Relaxed structures: amorphous SiO2/HfO2 with an oxide layer of 50% Ba and 50% Cs

Each slab has the added oxide between SiO2 below and HfO2 above. Learned potentials melted, quenched and relaxed it. DFT then relaxed only its middle, for up to 12 steps.

A slab (Ba4Cs4Hf24O102Si24), relaxed in r2SCAN:
158
Lattice="10.5 0 0 0 10.5 0 0 0 30" pbc="T T F"
O 7.487 4.775 5.137
O 4.785 4.361 5.246
O 6.222 2.207 5.409
O 2.153 3.563 5.606
O 9.976 4.324 5.57
O 9.567 6.902 5.602
Si 6.265 3.812 5.695
O 1.538 8.068 5.822
O 0.274 1.742 5.896
Si 8.825 5.439 5.9
O 9.984 9.557 5.991
O 6.051 10.086 5.969
O 8.296 1.01 6.063
Si 0.625 3.317 6.14
Si 3.409 4.463 6.129
O 2.889 5.972 6.151
O 4.306 8.141 6.226
Si 10.488 8.053 6.34
Si 6.728 1.001 6.393
Si 9.77 0.587 6.484
Si 2.859 7.511 6.591
Si 5.507 8.925 6.972
O 6.395 3.799 7.316
O 8.242 5.737 7.386
O 6.797 7.999 7.41
O 0.604 3.731 7.695
O 3.838 4.085 7.663
O 3.67 1.495 7.76
O 6.477 1.127 8.021
O 0.049 7.833 7.992
O 9.853 0.628 8.09
Si 7.15 6.618 8.203
O 2.609 7.785 8.174
Si 5.287 4.387 8.325
O 4.895 9.647 8.291
O 5.663 5.964 8.391
Si 4.938 0.739 8.525
O 1.573 5.72 9.025
Si 1.288 7.312 8.959
Si 1.098 4.21 9.14
Si 2.869 1.752 9.196
O 1.589 0.803 9.327
Si 10.489 0.653 9.581
O 2.301 3.212 9.667
O 5.327 3.572 9.691
O 7.713 6.8 9.704
O 4.216 1.105 9.991
O 10.346 4.295 10.142
O 9.844 1.829 10.502
O 1.287 7.79 10.481
O 10.304 9.859 10.506
O 7.798 3.483 10.558
Si 9.349 3.314 10.938
Si 6.238 3.707 11.058
Si 7.226 6.479 11.225
O 6.067 5.34 11.315
Si 0.843 9.019 11.482
O 6.692 7.864 11.866
O 8.45 5.851 12.057
O 5.735 2.765 12.193
O 2.023 9.801 12.168
O 9.58 3.595 12.538
Cs 3.402 5.818 12.644
O 10.318 8.342 12.571
Ba 4.466 0.601 12.732
Si 8.968 4.942 13.329
Si 6.664 8.281 13.467
Cs 9.208 0.728 13.648
O 6.569 9.88 13.644
O 10.183 5.983 13.826
Si 9.763 7.577 13.87
O 8.169 7.812 14.072
O 5.503 7.499 14.257
O 8.052 4.559 14.544
O 3.827 4.292 15.136
O 10.487 8.214 15.184
O 4.337 1.07 15.264
Cs 2.907 9.014 15.754
Ba 6.035 5.661 15.906
Hf 3.749 2.691 16.134
Cs 1.022 5.295 16.434
Ba 6.486 9.861 16.388
O 9.216 10.235 16.508
Si 9.876 8.769 16.663
O 1.937 2.496 17.014
O 8.664 7.733 17.117
O 5.238 7.924 17.31
O 5.131 3.091 17.517
O 0.688 8.44 17.608
Ba 8.671 2.136 18.197
O 0.106 0.732 18.874
O 3.38 0.894 18.941
O 6.464 1.055 18.949
Hf 1.615 2.061 18.928
O 6.708 6.148 18.929
O 10.218 6.18 18.997
O 3.226 6.26 19.005
O 3.092 8.73 19.025
Hf 8.424 7.377 19.058
Hf 4.888 7.645 19.162
Hf 4.834 2.281 19.325
O 0.296 3.498 19.363
Hf 1.34 7.674 19.385
O 7.066 8.805 19.383
O 2.989 3.357 19.723
O 9.818 8.584 19.875
O 8.32 3.886 20.189
O 5.256 3.851 20.501
Hf 10.092 4.916 20.513
Hf 3.39 5.078 20.58
Hf 6.806 5.072 20.618
Hf 3.227 10.123 20.563
Hf 10.364 10.328 20.621
Hf 6.634 10.358 20.554
O 4.966 9.092 20.676
O 1.518 9.002 20.905
O 8.511 0.692 20.986
O 1.574 1.086 21.027
O 1.49 6.042 20.99
O 5.007 6.344 21.043
O 8.479 6.352 21.047
O 4.96 1.087 21.094
O 3.258 5.107 22.715
O 6.76 5.104 22.713
O 10.255 5.106 22.712
O 3.262 10.357 22.719
O 6.756 10.355 22.712
O 10.257 10.355 22.715
O 3.258 2.385 22.911
O 6.756 2.383 22.911
O 10.257 2.382 22.909
O 3.259 7.635 22.909
O 6.758 7.632 22.907
O 10.258 7.634 22.909
Hf 1.507 1.272 23.2
Hf 5.007 1.27 23.2
Hf 8.505 1.27 23.197
Hf 1.507 6.522 23.197
Hf 5.008 6.52 23.195
Hf 8.507 6.52 23.196
Hf 3.257 3.858 24.299
Hf 6.757 3.858 24.3
Hf 10.256 3.858 24.297
Hf 3.26 9.106 24.301
Hf 6.758 9.107 24.297
Hf 10.258 9.107 24.3
O 1.507 2.713 24.724
O 5.005 2.711 24.726
O 8.508 2.712 24.722
O 1.504 5.154 24.67
O 5.009 5.153 24.671
O 8.508 5.154 24.673
O 1.509 7.961 24.723
O 5.009 7.959 24.722
O 8.508 7.961 24.721
O 1.507 10.403 24.675
O 5.011 10.402 24.677
O 8.505 10.403 24.672

A slab (Ba4Cs4Hf24O102Si24), relaxed in r2SCAN:
158
Lattice="10.5 0 0 0 10.5 0 0 0 31" pbc="T T F"
O 8.5 3.417 5.325
O 6.526 1.433 5.844
Si 7.221 2.867 6.245
O 3.839 0.305 6.413
O 5.876 3.805 6.458
Si 9.366 3.855 6.715
Si 5.399 0.698 6.81
O 0.466 3.497 6.935
O 9.153 5.465 6.867
O 6.089 9.77 7.078
O 1.533 9.385 7.265
Si 2.679 0.043 7.561
O 8.234 2.994 7.597
O 3.312 3.668 7.558
O 7.688 7.738 7.655
O 1.906 1.447 7.793
Si 4.943 3.433 7.769
Si 1.785 3.06 7.86
O 5.182 1.82 8
Si 8.811 6.591 7.988
O 10.291 7.312 8.18
Si 6.584 8.789 8.245
Si 1.046 8.331 8.443
O 5.672 4.279 8.948
O 2.461 7.602 8.887
O 5.242 8.067 8.868
O 3.459 9.999 8.907
O 8.081 5.749 9.186
O 7.314 9.8 9.294
O 1.367 3.552 9.356
Si 3.756 8.474 9.439
O 0.505 9.265 9.657
Si 6.844 4.877 9.902
O 0.028 1.371 10.285
Si 0.509 2.927 10.623
O 6.087 5.987 10.803
Si 10.496 10.33 10.758
O 7.066 3.603 10.901
Si 7.517 10.082 10.87
O 9.97 3.998 11.067
O 3.961 8.577 11.068
O 9.053 9.765 11.22
O 7.317 1.089 11.399
O 6.543 9.022 11.571
Ba 1.043 5.985 11.699
O 1.705 2.83 11.764
O 3.629 5.28 11.942
Si 6.796 2.481 12.037
Si 5.125 5.737 12.078
O 0.897 10.116 12.065
Si 5.141 8.601 12.237
O 5.278 2.051 12.533
O 5.18 7.152 12.906
O 3.063 0.512 13.033
O 5.902 4.827 13.209
Si 1.505 0.238 13.399
Si 1.662 3.012 13.365
O 7.566 2.985 13.405
Si 4.143 1.609 13.588
O 8.662 5.475 13.596
O 2.165 7.426 13.598
O 5.151 9.53 13.563
O 0.861 1.665 13.891
O 3.218 2.901 13.923
O 1.166 4.407 13.93
Si 7.389 4.599 13.877
O 1.17 9.724 14.617
Ba 3.553 5.419 14.701
Si 1.958 8.287 14.91
O 4.636 0.966 15.013
Si 4.757 9.82 15.108
Cs 8.646 0.969 15.223
O 7.115 4.812 15.503
O 3.442 8.925 15.475
Ba 10.089 5.299 15.675
O 1.313 7.437 16.103
O 5.842 9.539 16.284
O 4.808 4.125 16.68
Si 6.415 4.359 16.931
O 2.241 2.806 17.237
O 7.064 2.926 17.25
O 9.768 3.129 17.291
Cs 1.446 10.178 17.766
Cs 8.47 7.766 17.907
Cs 3.769 7.256 18.04
O 6.6 5.479 18.097
Hf 6.103 10.428 18.108
O 7.904 0.589 18.18
Hf 3.917 3.003 18.175
O 4.674 1.205 18.278
Hf 0.764 3.113 18.6
Hf 8.373 2.484 18.763
O 1.514 4.905 19.081
O 4.219 4.686 19.328
O 10.346 1.505 19.483
O 6.203 9.09 19.486
O 10.147 8.981 19.742
O 6.752 3.33 19.816
O 9.627 3.891 19.802
O 2.648 2.62 19.954
Hf 6.003 5.293 20.251
O 2.935 10.035 20.343
Hf 2.635 4.828 20.672
O 7.441 6.652 20.691
O 2.166 6.724 20.858
O 4.85 6.962 20.858
O 8.375 1.483 21.084
Hf 9.989 10.252 21.104
Ba 9.995 6.649 21.341
Hf 6.465 8.301 21.344
Hf 2.908 1.19 21.392
O 4.884 1.462 21.514
Hf 9.951 2.858 21.518
Hf 3.031 8.37 21.517
Hf 6.545 2.479 21.628
O 0.874 1.297 21.794
O 5.182 4.213 21.834
O 1.124 4.17 21.91
O 8.281 9.272 21.916
O 1.178 9.165 22.048
O 8.264 3.923 22.094
O 4.792 9.242 22.085
O 3.013 2.753 23.64
O 6.51 2.757 23.643
O 10.016 2.761 23.639
O 3.015 8.005 23.631
O 6.514 8.008 23.636
O 10.014 8.01 23.64
O 3.016 0.032 23.834
O 6.516 0.036 23.829
O 10.016 0.037 23.826
O 3.014 5.279 23.828
O 6.515 5.283 23.83
O 10.013 5.287 23.837
Hf 1.261 4.168 24.122
Hf 4.764 4.164 24.122
Hf 8.265 4.171 24.124
Hf 1.264 9.419 24.118
Hf 4.766 9.418 24.118
Hf 8.266 9.42 24.118
Hf 3.015 1.502 25.225
Hf 6.515 1.502 25.224
Hf 10.016 1.504 25.22
Hf 3.015 6.752 25.215
Hf 6.515 6.755 25.219
Hf 10.015 6.758 25.225
O 1.263 0.354 25.647
O 4.768 0.355 25.646
O 8.266 0.354 25.646
O 1.261 2.796 25.597
O 4.76 2.797 25.6
O 8.267 2.796 25.594
O 1.267 5.606 25.648
O 4.765 5.606 25.642
O 1.267 8.047 25.591
O 4.764 8.047 25.59
O 8.264 8.049 25.592
O 8.262 5.607 25.653

A slab (Ba4Cs4Hf24O102Si24), relaxed in r2SCAN:
158
Lattice="10.5 0 0 0 10.5 0 0 0 30" pbc="T T F"
O 1.021 2.878 5.322
O 8.848 3.365 5.302
O 8.934 8.699 5.45
O 9.662 0.844 5.453
O 3.728 3.622 5.488
O 1.872 5.429 5.509
O 8.555 5.945 5.532
O 5.6 1.878 5.79
Si 10.038 2.383 5.842
O 6.349 4.383 5.784
Si 2.183 3.877 5.918
Si 7.954 4.515 6.048
O 3.03 7.819 6.136
Si 5.149 3.364 6.236
Si 8.817 10.15 6.184
Si 9.135 7.288 6.251
O 4.617 9.996 6.305
O 7.244 10.468 6.301
O 0.26 7.228 6.429
Si 1.817 6.752 6.464
Si 5.798 0.552 6.681
Si 4.233 8.568 6.971
O 5.679 7.827 7.166
O 10.024 2.492 7.47
O 2.139 3.711 7.539
O 8.223 7.359 7.61
O 8.171 4.303 7.664
O 9.385 9.998 7.686
O 4.959 3.397 7.864
O 2.187 6.271 7.976
O 5.723 0.973 8.263
Si 6.803 7.678 8.335
Si 9.48 3.697 8.412
O 0.044 4.913 8.515
O 3.749 8.803 8.485
O 1.15 9.013 8.483
Si 1.66 4.864 8.571
Si 5.376 2.358 9.024
Si 10.202 9.527 8.967
O 6.356 6.349 9.125
O 6.94 8.897 9.373
Si 2.499 9.12 9.428
O 10.232 0.36 9.85
O 2.732 0.14 9.928
O 1.357 2.336 9.895
O 6.662 2.746 9.901
O 9.276 2.857 9.906
O 9.437 8.492 9.939
O 4.124 2.287 10.029
O 2.175 4.813 10.113
Si 2.729 1.639 10.461
Si 10.463 1.756 10.492
O 8.071 4.892 10.485
Si 6.893 6.016 10.589
O 2.458 8.227 10.728
Si 7.981 8.782 10.682
Si 7.801 3.331 10.873
O 7.569 7.293 11.328
O 5.72 5.369 11.433
O 7.815 9.926 11.713
Si 2.096 4.947 11.755
O 10.498 1.641 12.083
O 2.62 1.727 12.076
O 1.546 6.386 12.217
Si 2.494 7.739 12.31
O 7.902 2.982 12.367
O 1.075 3.87 12.401
Cs 5.003 10.209 12.385
O 3.527 4.658 12.463
O 4.068 7.197 12.468
Si 4.755 5.726 12.723
Si 1.294 2.311 12.891
O 2.125 8.779 13.402
Ba 8.269 5.531 13.577
O 5.639 5.628 14.017
Cs 8.469 0.712 14.288
O 1.339 2.109 14.429
O 9.457 6.106 15.414
Cs 4.902 8.136 15.72
O 0.036 -0.001 15.807
Cs 5.127 3.382 15.927
Ba 0.737 8.082 15.938
Ba 0.861 4.469 16.182
Hf 1.647 0.871 16.308
O 2.73 6.201 16.505
O 2.751 9.795 16.632
O 2.526 2.697 16.805
Ba 8.14 6.218 17.826
O 9.542 3.943 18.243
O 6.765 4.064 18.203
O 6.747 8.363 18.181
O 1.466 0.878 18.316
O 6.769 0.977 18.341
O 9.506 8.443 18.271
O 4.145 4.392 18.443
Hf 3.048 6.219 18.44
O 4.15 8.017 18.428
O 9.277 0.972 18.489
O 3.986 0.979 18.604
O 1.624 7.705 18.712
Hf 2.844 2.749 18.827
O 1.613 4.786 18.785
Hf 2.856 9.665 18.795
Hf 7.987 9.802 18.817
Hf 7.989 2.615 18.851
Hf 0.061 4.313 19.944
Hf 5.552 4.477 19.94
Hf 5.56 7.952 19.927
Hf 0.078 8.105 19.924
Hf 0.178 0.935 19.956
Hf 5.452 0.966 20.015
O 6.589 6.215 19.957
O 1.326 2.642 20.156
O 1.359 9.751 20.193
O 6.643 2.679 20.348
O 9.786 6.207 20.259
O 6.647 9.747 20.329
O 4.064 6.213 20.394
O 4.116 9.69 20.43
O 4.126 2.734 20.461
O 9.305 2.684 20.474
O 9.311 9.738 20.462
O 0.02 0.961 22.093
O 5.273 0.964 22.112
O 0.02 4.456 22.096
O 5.271 4.462 22.111
O 0.02 7.962 22.094
O 5.273 7.958 22.11
O 2.744 0.96 22.299
O 7.991 0.957 22.296
O 2.746 4.456 22.302
O 7.991 4.459 22.29
O 2.747 7.961 22.301
O 7.992 7.957 22.287
Hf 3.862 2.708 22.597
Hf 9.109 2.708 22.574
Hf 3.863 6.209 22.595
Hf 9.111 6.208 22.574
Hf 3.861 9.711 22.594
Hf 9.109 9.707 22.573
Hf 1.268 0.958 23.682
Hf 6.527 0.956 23.694
Hf 1.272 4.455 23.684
Hf 6.528 4.457 23.691
Hf 1.272 7.959 23.682
Hf 6.529 7.955 23.689
O 10.478 2.707 24.049
O 10.479 6.209 24.049
O 10.476 9.713 24.048
O 2.42 2.705 24.119
O 5.233 2.712 24.071
O 7.676 2.709 24.107
O 2.418 6.208 24.111
O 5.232 6.209 24.07
O 7.676 6.208 24.105
O 2.417 9.708 24.115
O 5.232 9.711 24.066
O 7.675 9.702 24.107

A slab (Ba4Cs4Hf24O102Si24), relaxed in r2SCAN:
158
Lattice="10.5 0 0 0 10.5 0 0 0 30" pbc="T T F"
O 0.058 4.29 5.14
O 0.013 8.662 5.132
O 9.067 2.102 5.249
O 8.322 10.027 5.211
O 1.52 6.485 5.383
O 8.272 7.332 5.406
O 6.614 1.457 5.53
O 2.605 4.09 5.505
O 2.578 8.879 5.472
O 8.034 4.657 5.602
Si 9.26 3.594 5.809
Si 9.034 8.709 5.782
Si 8.101 0.973 5.885
Si 1.323 4.971 5.88
Si 1.286 8.006 5.86
O 4.821 10.1 5.895
O 4.25 2.17 5.989
O 4.728 7.453 6.026
O 4.949 4.838 6.328
Si 3.943 8.838 6.322
Si 5.319 1.043 6.385
Si 3.852 3.66 6.418
Si 8.076 6.075 6.409
Si 5.199 6.271 7.032
O 6.773 6.34 7.293
O 9.481 3.463 7.426
O 9.126 8.83 7.406
O 8.233 0.871 7.508
O 1.112 4.947 7.508
O 9.29 6.03 7.491
O 1.049 8.034 7.473
O 3.565 8.89 7.901
O 5.707 0.946 7.976
O 3.523 3.583 7.978
Si 10.117 4.784 8.13
Si 10.39 8.672 8.409
O 4.507 6.543 8.48
Si 7.152 0.854 8.727
O 1.491 1.993 8.754
O 0.361 10.132 9.04
Si 2.733 2.968 9.218
Si 3.931 7.908 9.173
O 7.22 2.292 9.478
Si 0.538 1.086 9.746
O 10.147 4.879 9.731
O 9.925 7.772 9.654
O 7.265 10.214 9.848
O 9.676 1.916 9.956
O 2.107 4.201 10.033
O 2.562 7.653 10.048
O 5.107 8.356 10.118
O 3.823 2.334 10.254
Ba 6.803 6.022 10.525
Si 8.309 2.483 10.677
Si 0.804 4.626 10.862
O 1.3 1.099 11.225
O 8.084 3.897 11.329
Si 9.707 8.087 11.259
O 9.176 9.612 11.468
Si 7.685 10.251 11.465
Si 2.025 7.366 11.578
O 1.346 5.875 11.726
O 7.977 1.334 11.826
Si 4.213 2.925 11.765
Ba 4.269 9.959 11.76
O 0.334 3.495 11.919
O 4.869 4.39 11.939
O 8.726 7.034 11.9
O 0.73 8.306 11.853
Si 1.275 2.249 12.448
O 5.042 1.775 12.501
O 6.667 9.57 12.453
O 2.753 2.985 12.57
O 3.149 7.59 12.682
Ba 6.894 3.105 13.596
O 0.905 1.703 13.864
Ba 3.393 5.355 14.01
Cs 10.219 9.77 14.307
Cs 7.372 7.561 14.769
Cs 3.516 1.06 15.193
O 4.925 3.749 15.309
O 7.629 1.883 15.568
O 10.148 7.139 15.773
Cs 10.186 3.51 15.909
O 4.889 6.14 16.637
Si 7.878 0.935 16.794
O 6.865 10.133 16.869
O 9.475 0.683 16.956
Hf 5.245 4.112 17.158
Hf 0.155 7.247 17.539
O 7.185 4.576 17.582
O 4.732 2 17.715
O 0.998 5.441 17.82
O 1.549 8.777 17.95
O 4.504 9.091 17.944
O 1.593 1.379 18.014
O 3.403 4.152 18.206
Hf 5.19 7.201 18.224
O 9.426 8.708 18.182
O 7.34 1.605 18.267
Hf 0.251 10.409 18.34
Hf 5.594 0.256 18.388
O 7.064 7.333 18.936
Hf 3.136 2.236 19.039
O 9.3 3.631 19.201
O 5.471 5.411 19.336
O 9.422 6.358 19.309
Hf 7.597 5.206 19.395
Hf 0.322 4.891 19.535
O 3.636 7.165 19.474
O 9.184 0.125 19.647
O 3.882 0.391 19.639
Hf 2.919 9.098 19.552
Hf 8.192 8.783 19.769
Hf 8.413 1.981 19.908
Hf 3.564 5.055 20.044
O 6.527 9.913 19.974
O 1.688 3.443 20.237
O 1.212 10.15 20.167
O 4.283 3.135 20.468
O 7.087 3.5 20.532
O 1.682 6.058 20.636
O 7.692 1.081 21.542
O 10.246 1.595 21.549
O 2.824 9.028 21.622
O 10.138 4.74 21.709
O 7.841 5.791 21.81
O 4.424 5.005 21.927
O 8.013 8.621 21.866
O 5.328 8.379 22.008
Hf 0.931 3.174 22.172
Hf 5.915 3.486 22.193
Hf 1.217 10.328 22.208
O 5.221 1.564 22.348
Hf 6.357 10.225 22.275
Hf 0.823 6.435 22.43
O 0.365 8.404 22.544
O 2.244 1.724 22.699
Hf 6.495 6.908 22.955
Hf 8.915 1.409 23.118
O 7.549 2.905 23.24
O 1.859 4.63 23.178
Hf 8.704 4.717 23.335
Hf 3.703 8.544 23.411
O 6.426 4.981 23.642
O 2.407 6.958 23.637
Hf 9.088 8.688 23.577
Hf 3.713 5.218 23.742
O 10.236 10.46 23.729
Hf 3.83 1.315 23.781
O 10.011 3.098 23.761
O 9.787 6.377 23.821
O 7.737 10.366 23.784
O 2.508 10.107 23.941
O 5.021 10.125 23.901
O 4.792 6.93 24.174
O 4.161 3.265 24.256
O 7.554 7.666 24.348

A slab (Ba4Cs4Hf24O102Si24), relaxed in r2SCAN:
158
Lattice="10.5 0 0 0 10.5 0 0 0 30" pbc="T T F"
O 4.976 3.59 5.318
O 7.311 4.863 5.369
O 5.118 6.359 5.378
O 6.064 8.851 5.43
O 5.819 0.955 5.519
O 8.697 2.614 5.624
O 8.28 0.032 5.65
O 0.345 1.408 5.696
O 3.318 1.573 5.796
Si 5.746 4.946 5.834
O 3.46 8.271 6.033
Si 4.845 2.131 6.07
O 9.864 5.05 6.127
Si 5.002 7.804 6.108
Si 6.719 10.214 6.055
Si 9.296 1.217 6.2
Si 8.514 4.124 6.181
Si 1.825 1.175 6.374
O 1.703 10.051 6.38
O 1.164 7.209 6.585
Si 2.095 8.552 6.86
Si 0.31 5.913 7.159
O 5.679 4.941 7.467
O 5.481 2.404 7.58
O 1.847 2.175 7.662
O 7.958 3.794 7.678
O 5.318 7.782 7.708
O 6.62 9.999 7.692
O 9.252 0.925 7.829
O 1.253 4.799 7.891
Si 6.4 3.652 8.151
O 9.771 6.56 8.184
O 2.117 8.838 8.458
Si 1.799 3.466 8.64
Si 5.643 9.071 8.641
O 8.858 8.914 8.858
O 4.357 10.012 8.959
Si 9.159 0.03 9.133
O 3.145 3.838 9.45
Si 9.661 7.591 9.45
Si 2.877 9.739 9.598
O 6.402 3.475 9.724
O 0.799 2.834 9.795
O 0.017 0.22 9.933
O 2.439 0.724 10.049
O 6.266 8.643 10.05
O 7.939 0.172 10.199
O 0.55 7.596 10.217
O 2.91 6.28 10.275
Si 1.005 1.391 10.575
Si 3.28 4.769 10.8
O 8.569 7.705 10.802
Si 7.586 9.173 10.798
O 7.014 5.733 10.908
O 2.744 8.806 10.933
Si 1.965 7.357 11.021
Si 6.345 4.268 11.16
O 4.757 4.569 11.363
Si 8.148 6.341 11.889
O 2.274 4.456 12.019
Cs 5.171 1.136 12.128
O 0.815 1.469 12.128
O 9.45 5.531 12.06
O 6.984 3.429 12.323
O 7.447 9.5 12.329
O 1.674 6.946 12.542
Ba 9.576 3.242 13.186
O 7.434 7.035 13.175
Si 2.022 5.47 13.362
Si 7.286 8.627 13.752
Cs 0.922 9.579 13.781
O 0.838 4.849 14.213
O 3.359 5.716 14.183
O 5.787 8.874 14.197
O 8.576 8.931 14.625
Ba 5.489 6.147 15.361
O 8.446 2.563 15.55
Cs 2.934 3.025 15.696
Cs 9.262 6.034 15.952
Ba 4.576 9.832 16.273
Ba 9.125 0.082 16.47
O 1.27 0.799 16.673
O 6.415 1.259 16.721
Si 7.3 2.66 16.661
O 6.505 4.087 16.704
O 6.136 8.014 16.841
O 7.868 2.58 18.261
O 2.527 2.854 18.504
O 7.708 6.191 18.513
O 2.547 9.463 18.469
O 7.747 9.765 18.531
Hf 1.313 0.962 18.618
O 0.042 2.759 18.604
O 5.183 6.093 18.568
O 2.447 6.186 18.584
O 10.477 6.183 18.626
O 10.481 9.604 18.591
O 5.224 9.806 18.67
O 5.311 2.7 18.767
Hf 6.511 7.93 18.765
Hf 6.456 4.508 18.863
Hf 6.478 0.94 18.968
Hf 1.304 4.457 19.077
Hf 1.31 7.911 19.066
O 2.759 0.922 20.134
Hf 3.853 2.689 20.136
Hf 9.188 2.66 20.101
Hf 3.887 6.186 20.132
Hf 9.059 6.193 20.097
Hf 3.832 9.669 20.134
Hf 9.119 9.707 20.119
O 7.985 4.358 20.222
O 7.965 1.015 20.345
O 8.015 7.955 20.286
O 0.001 0.936 20.501
O 2.713 4.449 20.481
O 2.697 7.915 20.497
O 5.23 7.914 20.493
O 5.228 0.929 20.624
O 10.491 4.434 20.613
O 5.245 4.492 20.584
O -0.001 7.939 20.606
O 4.09 9.7 22.248
O 9.338 9.699 22.247
O 4.09 2.691 22.256
O 9.341 2.687 22.255
O 4.092 6.184 22.25
O 9.339 6.189 22.25
O 6.615 2.686 22.444
O 1.362 6.186 22.448
O 1.363 9.691 22.444
O 6.612 9.685 22.448
O 1.365 2.689 22.454
O 6.613 6.182 22.451
Hf 0.246 0.939 22.739
Hf 5.496 0.936 22.736
Hf 0.249 4.436 22.742
Hf 5.497 4.433 22.741
Hf 0.25 7.939 22.734
Hf 5.502 7.934 22.738
Hf 2.833 2.687 23.841
Hf 8.08 2.683 23.837
Hf 2.835 6.186 23.833
Hf 8.085 6.183 23.836
Hf 2.834 9.691 23.831
Hf 8.085 9.688 23.833
O 4.123 0.939 24.21
O 9.372 0.935 24.211
O 4.125 4.438 24.214
O 9.372 4.438 24.21
O 4.126 7.94 24.203
O 9.377 7.94 24.203
O 1.681 0.936 24.265
O 6.929 0.936 24.262
O 1.684 4.44 24.268
O 6.932 4.431 24.266
O 1.688 7.939 24.256
O 6.938 7.934 24.262

A slab (Ba4Cs4Hf24O102Si24), relaxed in r2SCAN:
158
Lattice="10.5 0 0 0 10.5 0 0 0 31" pbc="T T F"
O 4.485 0.013 5.197
O 4.401 7.62 5.26
O 4.502 2.638 5.743
O 2.312 8.982 5.837
Si 3.951 9.093 5.796
O 3.802 5.15 5.939
Si 5.057 1.201 6.194
O 6.688 1.162 6.359
Si 4.222 6.594 6.54
O 2.048 3.235 6.571
Si 3.596 3.694 6.588
O 0.42 6.954 6.974
Si 1.615 8.083 7.046
O 8.996 0.065 7.246
O 10.227 4.294 7.197
O 5.656 6.439 7.283
O 4.698 9.013 7.26
O 8.428 6.353 7.472
O 2.917 7.122 7.455
Si 7.608 0.792 7.675
O 4.47 0.941 7.711
Si 0.862 3.185 7.672
Si 9.959 5.845 7.713
O 0.916 9.347 7.847
O 0.477 1.61 7.854
Si 10.395 0.1 8.108
O 4.059 3.789 8.135
Si 6.963 6.134 8.175
Si 5.059 10.08 8.408
O 8.03 2.126 8.546
O 6.933 4.547 8.465
O 6.671 10.283 8.574
O 1.39 3.783 9.098
O 10.269 5.894 9.284
Si 7.318 3.301 9.364
O 6.763 6.935 9.531
O 10.056 0.095 9.688
Si 4.372 3.35 9.714
O 4.519 9.374 9.712
O 5.887 2.753 9.892
Si 0.807 4.974 10.106
O 8.549 8.67 10.275
O 4.348 4.783 10.538
O 3.668 2.15 10.609
O 2.019 5.909 10.591
O 8.127 3.806 10.66
Si 7.565 7.553 10.782
Si 9.164 10.048 10.98
Si 4.885 8.811 11.18
Si 3.466 5.92 11.302
O 3.914 7.497 11.333
O 8.086 0.653 11.421
O 10.436 4.601 11.429
O 8.29 6.343 11.603
O 6.345 8.257 11.634
O 2.078 0.37 11.754
Si 3.506 0.961 11.803
Si 8.818 4.796 11.795
O 4.604 10.181 12.001
O 10.002 9.537 12.242
Ba 6.655 2.299 12.615
Cs 10.498 1.96 12.85
O 3.297 5.553 12.853
O 4.018 1.676 13.223
O 8.463 4.228 13.218
Ba 1.574 8.819 13.186
O 5.253 4.114 14.111
Si 3.765 4.659 14.141
O 2.598 3.483 14.283
Cs 7.049 7.41 14.539
O 2.047 0.75 14.627
Si 3.173 1.974 14.607
O 3.571 5.61 15.444
O 4.395 8.22 15.401
O 1.79 7.693 15.595
Si 3.308 7.175 15.897
O 3.902 2.021 16.043
Cs 10.41 5.072 16.015
Si 1.188 0.584 16.067
O 0.164 9.865 16.098
O 0.886 2.142 16.398
Ba 6.066 4.22 16.758
O 2.264 0.172 17.221
O 6.421 6.646 17.353
O 3.176 7.024 17.535
Ba 4.726 9.917 17.475
Hf 1.358 8.554 17.614
Hf 2.475 2.41 17.801
O 0.282 7.058 18.119
O 4.062 3.737 18.315
Cs 8.741 0.487 18.381
O 1.603 4.251 18.353
O 9.017 3.934 18.671
O 6.472 2.778 18.945
Hf 3.171 5.533 18.982
Hf 6.686 7.304 19.138
O 3.531 1.288 19.193
O 1.019 1.844 19.177
O 2.86 9.02 19.18
O 0.421 9.503 19.168
O 8.534 7.762 19.335
O 6.242 9.283 19.38
Hf 0.199 3.716 19.77
O 4.583 6.859 19.932
Hf 1.845 0.162 20.074
Hf 4.76 2.623 20.133
O 1.889 6.441 20.096
Hf 10.27 7.304 20.109
Hf 7.701 3.678 20.176
O 6.892 5.561 20.197
O 3.777 4.496 20.819
O 10.035 5.374 20.863
O 6.005 1.185 21.046
O 9.223 2.597 20.991
Hf 3.021 7.985 20.977
Hf 6.819 9.799 21.29
O 1.207 3.346 21.484
O 1.007 8.265 21.496
O 8.722 9.895 21.456
O 6.071 3.638 21.558
Hf 5.343 5.694 21.553
O 1.02 0.523 21.829
O 3.275 9.831 21.775
O 3.761 2.1 21.895
O 6.401 7.877 21.893
O 9.109 7.29 22.224
Hf 10.443 2.076 22.605
O 3.729 6.948 22.586
Hf 2.721 3.711 22.807
Hf 5.494 1.985 23.012
Hf 10.067 9.083 22.96
Hf 10.199 5.663 23.06
O 6.266 10.491 23.209
O 6.288 5.663 23.257
O 1.721 5.361 23.354
Hf 2.625 0.27 23.589
O 9.814 3.695 23.635
O 9.773 0.527 23.732
Hf 7.487 7.314 23.67
O 1.872 2.199 23.761
O 7.294 2.402 23.927
O 4.506 3.822 23.863
O 1.339 9.325 23.893
O 0.253 7.236 24.14
Hf 2.344 7.394 24.144
O 8.429 8.993 24.288
O 4.341 1.013 24.413
O 8.55 5.735 24.377
Hf 8.062 0.651 24.847
O 3.461 9.127 24.845
Hf 5.38 9.578 24.826
Hf 5.148 5.535 24.886
O 5.946 7.606 24.997
Hf 8.187 3.778 25.061
O 3.394 6.267 25.388
O 6.533 4.537 25.86
O 8.785 2.122 25.966
O 6.62 10.459 26.017
